Relaxed structures: amorphous Ge63Ta37 oxide

A learned potential made each cell by melting and quenching, and DFT then relaxed it at 0 K.

A cell of the glass, with its volume free (Ge20O70Ta12), relaxed in r2SCAN+rVV10:
102
Lattice="11.4554 0 0 0 11.4554 0 0 0 11.4554" pbc="T T T"
O 8.375 2.64 0.164
Ge 8.815 0.965 0.515
Ge 4.295 9.161 0.682
O 4.616 7.491 0.847
O 5.782 10.116 0.837
O 3.151 5.182 0.921
O 1.204 0.321 1.207
Ta 9.611 3.692 1.221
O 10.317 1.615 1.253
O 8.478 5.369 1.273
O 2.327 2.531 1.433
O 5.683 5.097 1.525
O 11.443 3.677 1.63
O 0.116 7.652 1.642
O 7.797 0.439 1.819
Ge 0.673 1.968 1.782
O 3.158 9.613 1.938
Ge 3.057 3.936 2.106
Ge 6.416 10.939 2.235
Ge 7.08 5.701 2.318
Ge 1.958 10.771 2.407
O 9.411 9.113 2.623
O 7.133 7.393 2.691
O 4.459 3.154 2.851
O 8.969 3.395 2.991
Ge 11.068 8.635 2.971
O 5.173 0.333 3.121
O 0.629 10.017 3.25
O 2.271 4.728 3.501
O 0.679 1.79 3.575
Ge 8.012 8.618 3.557
O 6.861 9.93 3.609
O 2.69 0.12 3.826
O 6.949 4.847 3.875
Ge 5.55 3.719 4.088
O 6.587 2.352 4.429
O 11.291 7.739 4.458
Ta 8.455 2.897 4.746
O 9.181 1.15 4.784
Ta 4.61 11.262 4.86
Ta 1.752 1.436 5.085
O 2.98 6.862 5.143
O 4.175 9.449 5.053
O 8.517 8.318 5.175
O 4.497 4.452 5.285
Ta 2.64 4.989 5.292
O 10.418 10.174 5.497
O 10.037 3.614 5.57
O 2.053 3.147 5.675
O 3.495 0.939 5.909
Ge 11.425 8.767 5.887
Ge 10.213 0.364 5.96
Ge 3.167 8.362 5.985
O 5.963 0.173 6.112
O 0.856 5.437 6.073
O 0.425 0.844 6.253
O 1.633 9.165 6.283
O 7.578 3.667 6.391
O 7.032 6.755 6.55
O 9.247 5.754 6.809
Ta 10.879 4.685 6.954
Ta 8.59 7.781 6.999
O 10.529 7.983 7.139
O 9.307 0.755 7.406
O 3.986 7.866 7.442
Ta 7.421 5.123 7.539
O 3.137 4.954 7.704
O 5.078 2.615 7.83
O 8.116 9.491 7.843
O 4.42 10.473 7.812
Ta 5.421 0.745 7.934
O 11.315 3.071 7.92
O 5.631 5.361 8.126
Ge 4.185 6.344 8.241
O 2.535 2.333 8.598
O 11.059 5.618 8.639
Ge 3.84 3.53 8.692
Ta 8.75 10.994 8.733
O 7.056 0.518 8.764
O 8.207 7.012 8.804
O 10.56 10.331 8.783
O 1.85 10.719 8.89
Ge 0.913 2.509 9.205
O 8.188 4.543 9.215
Ge 3.535 10.643 9.327
O 4.421 0.679 9.64
Ge 0.402 10.815 9.837
O 3.955 6.762 9.887
O 0.22 1.133 10.07
O 4.414 4.146 10.22
Ge 0.175 5.275 10.23
O 1.136 3.834 10.363
Ta 8.411 6.056 10.434
O 3.576 9.472 10.592
O 0.885 6.782 10.732
O 8.91 11.299 10.661
O 6.635 6.192 10.879
O 10.09 4.864 11.049
O 9.581 7.549 11
O 0.29 9.653 11.166
Ta 4.688 5.769 11.394
Ge 11.229 7.978 11.409

A cell of the glass, with its volume free (Ge20O70Ta12), relaxed in r2SCAN+rVV10:
102
Lattice="11.5079 0 0 0 11.5079 0 0 0 11.5079" pbc="T T T"
O 9.733 3.642 0.112
O 0.377 9.248 0.1
Ta 7.501 6.341 0.246
O 2.2 2.065 0.457
Ge 0.623 1.412 0.731
O 3.84 4.224 0.666
O 4.153 8.516 0.748
O 6.752 10.281 0.836
O 8.657 1.372 0.882
Ge 10.582 6.54 1.287
O 6.508 5.23 1.515
O 9.011 5.865 1.511
Ge 5.21 9.684 1.523
Ta 8.359 11.121 1.453
O 0.892 11.393 1.494
Ge 9.55 2.729 1.605
Ta 5.387 3.695 1.574
O 10.243 8.256 1.555
O 4.056 11 1.641
O 0.711 6.323 1.809
O 5.41 1.823 2.046
O 11.199 2.271 1.963
Ta 0.072 9.75 1.991
O 9.93 10.602 2.454
Ge 4.348 0.692 2.881
O 8.675 3.321 2.954
O 2.222 4.417 3.009
O 5.841 8.973 2.986
O 7.64 0.185 3.115
O 2.868 1.549 3.296
Ge 0.923 5.54 3.376
O 5.012 3.949 3.475
O 10.793 4.942 3.532
O 0.957 9.074 3.454
Ge 2.465 3.052 4.066
O 4.827 11.164 4.217
Ta 9.107 4.531 4.455
O 3.596 8.472 4.501
O 1.367 6.624 4.644
O 0.83 2.959 4.707
O 8.714 6.37 4.673
Ge 7.407 0.589 4.785
Ta 5.205 9.348 4.801
O 6.144 1.749 4.9
O 7.434 3.998 5.164
Ta 5.551 3.546 5.294
Ta 1.804 8.412 5.286
O 6.333 7.897 5.427
O 8.895 1.259 5.545
O 3.434 3.304 5.495
O 7.138 10.483 5.492
O 2.16 10.326 5.652
O 10.058 3.888 5.941
Ge 7.87 7.243 5.932
O 5.369 5.29 6.071
O 0.307 0.841 6.233
O 0.106 8.621 6.256
Ta 0.02 2.703 6.364
O 8.863 8.589 6.392
O 4.758 9.774 6.704
O 2.599 7.745 6.942
Ge 1.73 11.46 6.87
O 5.142 2.845 7.13
Ge 7.951 9.984 7.068
O 9.783 10.674 7.237
Ge 9.126 0.861 7.254
O 2.863 1.161 7.384
O 7.62 6.219 7.357
O 1.299 3.353 7.457
Ge 5.946 5.762 7.632
Ge 11.152 9.541 7.622
Ta 3.354 3.044 7.661
O 7.641 0.172 7.821
O 3.326 4.996 7.818
O 10.227 1.989 7.998
O 4.953 7.152 8.112
Ge 5.298 8.933 8.092
Ge 2.752 6.595 8.248
O 0.957 10.562 8.197
O 7.03 9.082 8.261
O 0.979 6.407 8.557
O 5.836 4.57 8.921
O 10.455 8.777 9.03
O 10.718 4.404 9.222
O 8.175 2.647 9.435
O 3.359 2.925 9.577
O 4.578 9.303 9.635
Ta 10.019 2.849 9.926
Ge 0.355 5.583 9.918
Ge 6.936 3.766 9.99
O 3.091 6.914 9.998
O 7.96 5.158 10.429
O 11.211 1.56 10.697
Ge 4.403 7.87 10.66
O 1.303 4.535 10.944
O 5.901 6.984 10.944
Ta 10.165 8.809 10.89
O 10.906 6.648 10.979
Ge 2.688 3.483 11.076
O 8.515 7.841 11.186
O 6.221 3.083 11.395
O 9.351 10.419 11.354

A cell of the glass, with its volume free (Ge20O70Ta12), relaxed in r2SCAN+rVV10:
102
Lattice="11.3601 0 0 0 11.3601 0 0 0 11.3601" pbc="T T T"
O 10.636 4.386 0.046
Ta 6.916 1.639 0.079
O 5.916 6.3 0.336
O 6.022 3.255 0.462
Ta 10.245 2.595 0.603
O 3.061 8.179 0.574
O 11.275 0.86 0.773
Ta 7.063 4.894 0.801
Ta 1.71 0.548 0.933
O 8.419 2.997 0.933
O 8.696 5.978 0.95
O 1.094 9.752 1.127
Ta 5.306 7.996 1.268
O 2.177 2.245 1.351
O 6.984 0.661 1.743
O 7.081 8.362 1.789
Ge 2.646 9.214 2.061
O 11.14 3.105 2.235
O 4.464 6.646 2.442
O 4.417 9.281 2.388
O 2.078 5.031 2.456
O 2.622 11.064 2.491
O 6.947 4.848 2.663
O 9.853 8.272 2.91
O 9.658 0.642 2.996
O 1.912 7.92 3.004
Ta 1.507 3.316 3.077
Ge 2.88 6.429 3.13
Ge 7.919 0.369 3.166
Ge 8.11 8.509 3.21
O 3.208 2.464 3.658
O 1.014 1.314 3.843
O 7.671 10.105 3.81
O 0.316 10.182 4.03
Ge 10.922 0.411 4.204
Ge 7.249 5.532 4.208
O 4.955 0.586 4.342
Ta 3.107 0.699 4.262
O 7.562 7.252 4.29
Ge 10.884 8.659 4.308
O 7.436 1.439 4.45
O 1.193 3.904 4.797
O 3.068 6.172 4.861
O 8.531 4.619 4.962
O 3.093 10.086 4.986
O 5.775 5.258 5.062
O 0.498 7.483 5.168
O 9.604 9.069 5.459
Ge 4.588 6.33 5.695
Ta 6.231 0.892 5.842
O 4.921 8.084 5.768
O 10.44 0.681 5.858
O 2.839 1.022 6.157
O 10.933 4.789 6.353
Ge 1.356 4.373 6.542
Ta 3.944 9.502 6.469
O 5.337 2.306 6.64
O 3.096 3.846 6.57
O 5.408 10.727 6.639
Ta 9.15 4.821 6.739
O 8.834 6.644 6.853
Ge 1.08 7.513 6.855
O 7.738 0.745 7
Ge 9.494 8.258 6.99
Ge 3.602 2.31 7.098
Ge 9.423 1.006 7.233
O 4.463 5.885 7.327
O 1.664 5.961 7.301
O 2.465 8.549 7.258
O 7.456 4.32 7.542
O 9.656 2.748 7.575
O 11.065 8.145 7.775
O 8.25 9.163 7.763
O 1.042 3.243 7.93
O 9.947 0.017 8.576
O 3.663 1.774 8.772
Ge 10.901 3.374 8.783
O 6.135 7.631 8.752
O 3.962 10.137 8.786
O 10.124 4.981 8.882
Ge 5.101 6.204 8.874
Ge 7.004 3.874 9.13
Ge 7.586 8.49 9.251
O 5.427 4.604 9.465
O 7.21 2.223 9.558
O 3.649 6.884 9.611
Ge 4.089 0.357 9.673
O 8.758 7.345 9.819
O 1.528 8.915 9.907
O 10.868 2.284 10.105
Ta 3.402 8.645 10.081
O 7.622 10.022 10.132
Ge 9.177 10.906 10.094
O 7.952 4.778 10.329
O 5.436 0.609 10.737
Ta 9.748 5.951 10.739
O 2.741 0.014 10.782
O 10.249 9.789 10.857
O 5.143 8.937 10.954
O 8.815 0.897 11.148
Ge 0.29 8.842 11.142
O 11.148 7.175 11.261
